Relaxed structures from a DFT study of the hcp Ru(0001) / about 10 Å of melt-quenched W5Si3 / hcp Ru(0001) junction

They can include metastable forms and reference structures, such as a clean host or a free molecule. Learned potentials proposed many of the starting structures, and made any amorphous part.

One of the parted halves (Ru60Si13W23), relaxed in r2SCAN with the first 24 atoms held:
96
Lattice="9.3677 0 0 -4.6838 8.1127 0 0 0 42" pbc="T T F"
Ru 3.123 0 6.5
Ru 7.806 0 6.5
Ru 0.781 1.352 6.5
Ru 5.464 1.352 6.5
Ru -1.561 2.704 6.5
Ru 3.123 2.704 6.5
Ru 0.781 4.056 6.5
Ru 5.464 4.056 6.5
Ru -1.561 5.408 6.5
Ru 3.123 5.408 6.5
Ru -3.903 6.761 6.5
Ru 0.781 6.761 6.5
Ru 0 0 8.631
Ru 4.684 0 8.631
Ru 2.342 1.352 8.631
Ru 7.026 1.352 8.631
Ru 0 2.704 8.631
Ru 4.684 2.704 8.631
Ru -2.342 4.056 8.631
Ru 2.342 4.056 8.631
Ru 0 5.408 8.631
Ru 4.684 5.408 8.631
Ru -2.342 6.761 8.631
Ru 2.342 6.761 8.631
Ru 3.129 0.001 10.764
Ru 7.796 0.001 10.757
Ru 5.459 1.348 10.766
Ru 0.782 1.354 10.752
Ru 3.118 2.705 10.763
Ru 7.808 2.699 10.763
Ru 0.783 4.056 10.765
Ru 5.463 4.052 10.752
Ru -1.559 5.411 10.759
Ru 3.118 5.411 10.763
Ru -3.9 6.763 10.753
Ru 0.778 6.764 10.764
Ru 9.351 0.021 12.84
Ru 2.339 1.345 12.87
Ru 7.006 1.351 12.879
Ru 0.017 2.697 12.876
Ru 4.667 2.686 12.871
Ru -2.333 4.05 12.85
Ru 2.338 4.062 12.869
Ru 0.025 5.413 12.875
Ru 4.681 5.422 12.853
Ru -2.342 6.77 12.864
Ru 2.322 6.766 12.88
Ru -0.009 8.107 12.909
Ru 5.433 4.014 14.934
Ru 5.386 6.821 14.926
Ru 0.799 1.392 14.991
Ru -1.555 2.764 14.991
Ru -1.483 5.413 14.982
Ru 3.16 5.434 15.049
Ru 3.105 8.067 15.046
Ru 5.43 1.351 15.111
Ru 3.108 2.687 15.071
Ru 0.723 4.048 15.103
Ru -1.539 8.099 15.074
Ru 0.8 6.789 15.189
Si -3.137 5.546 16.666
Si 8.615 1.286 16.869
W 3.776 1.38 17.242
W 6.389 2.772 17.241
W 1.672 5.225 17.178
W 4.04 4.015 17.258
W -0.824 6.701 17.325
W 1.46 2.498 17.422
W -0.769 4.067 17.447
W 3.925 6.768 17.377
W 6.25 0.127 17.543
W -3.114 7.907 18.319
W 5.964 5.226 19.01
Si 4.043 0.113 19.323
Si 1.298 6.324 19.262
W -0.602 1.278 19.359
W 5.172 2.486 19.597
Si -1.843 3.457 19.79
W 3.296 4.569 19.849
W 0.651 3.941 19.907
Si 4.235 6.875 19.879
W 2.445 1.94 20.103
W -1.106 5.902 20.116
Si 6.478 0.307 20.156
W -3.147 7.753 21.05
W 5.935 4.765 21.55
W 4.345 0.372 21.684
W 1.516 6.421 21.655
W 0.204 2.066 21.786
W 6.734 2.121 21.798
Si 3.619 8.042 21.937
Si 4.191 2.911 21.999
Si 1.91 3.852 22.162
Si -0.97 4.202 22.186
Si 3.741 5.52 22.358
Si -1.472 6.458 22.652

One of the parted halves (Ru60Si5W7), relaxed in r2SCAN with the first 24 atoms held:
72
Lattice="9.3677 0 0 -4.6838 8.1127 0 0 0 42" pbc="T T F"
Ru 2.771 0.338 32.813
Ru 7.455 0.338 32.813
Ru 0.429 1.69 32.813
Ru 5.113 1.69 32.813
Ru 2.771 3.042 32.813
Ru 7.455 3.042 32.813
Ru 0.429 4.394 32.813
Ru 5.113 4.394 32.813
Ru -1.913 5.746 32.813
Ru 2.771 5.746 32.813
Ru 0.429 7.098 32.813
Ru 5.113 7.098 32.813
Ru 1.21 0.338 34.944
Ru 5.893 0.338 34.944
Ru 3.552 1.69 34.944
Ru 8.235 1.69 34.944
Ru 1.21 3.042 34.944
Ru 5.893 3.042 34.944
Ru -1.132 4.394 34.944
Ru 3.552 4.394 34.944
Ru 1.21 5.746 34.944
Ru 5.893 5.746 34.944
Ru -1.132 7.098 34.944
Ru 3.552 7.098 34.944
Si 0.454 1.69 24.186
W 5.136 1.691 24.236
W 2.742 0.305 24.272
W 7.466 0.35 24.273
W 7.466 3.032 24.273
W 2.742 3.076 24.272
Si 5.094 4.313 24.256
W 0.448 4.503 24.281
Si -1.9 5.734 24.312
Si 2.785 5.759 24.312
W 5.132 6.991 24.281
Si 0.41 7.18 24.255
Ru 1.199 0.337 26.419
Ru 5.906 0.332 26.404
Ru 3.529 1.691 26.402
Ru 8.234 1.691 26.406
Ru 1.199 3.045 26.419
Ru 5.906 3.05 26.404
Ru 3.553 4.385 26.416
Ru 5.873 5.726 26.415
Ru 1.19 5.769 26.415
Ru -1.131 7.11 26.416
Ru -1.142 4.406 26.451
Ru 3.542 7.088 26.451
Ru 2.765 0.327 28.55
Ru 0.426 1.691 28.549
Ru 2.765 3.055 28.55
Ru 7.456 0.351 28.568
Ru 5.119 1.691 28.555
Ru 7.456 3.03 28.568
Ru 0.438 4.405 28.558
Ru 5.109 4.39 28.573
Ru 2.757 5.736 28.567
Ru -1.927 5.758 28.567
Ru 0.425 7.104 28.573
Ru 5.122 7.089 28.558
Ru 1.209 0.339 30.692
Ru 5.89 0.34 30.691
Ru 3.547 1.69 30.671
Ru 8.233 1.69 30.702
Ru 1.209 3.042 30.692
Ru 5.89 3.041 30.691
Ru -1.133 4.397 30.674
Ru 3.547 4.392 30.698
Ru 1.208 5.745 30.691
Ru 5.892 5.748 30.691
Ru -1.137 7.101 30.698
Ru 3.551 7.097 30.673
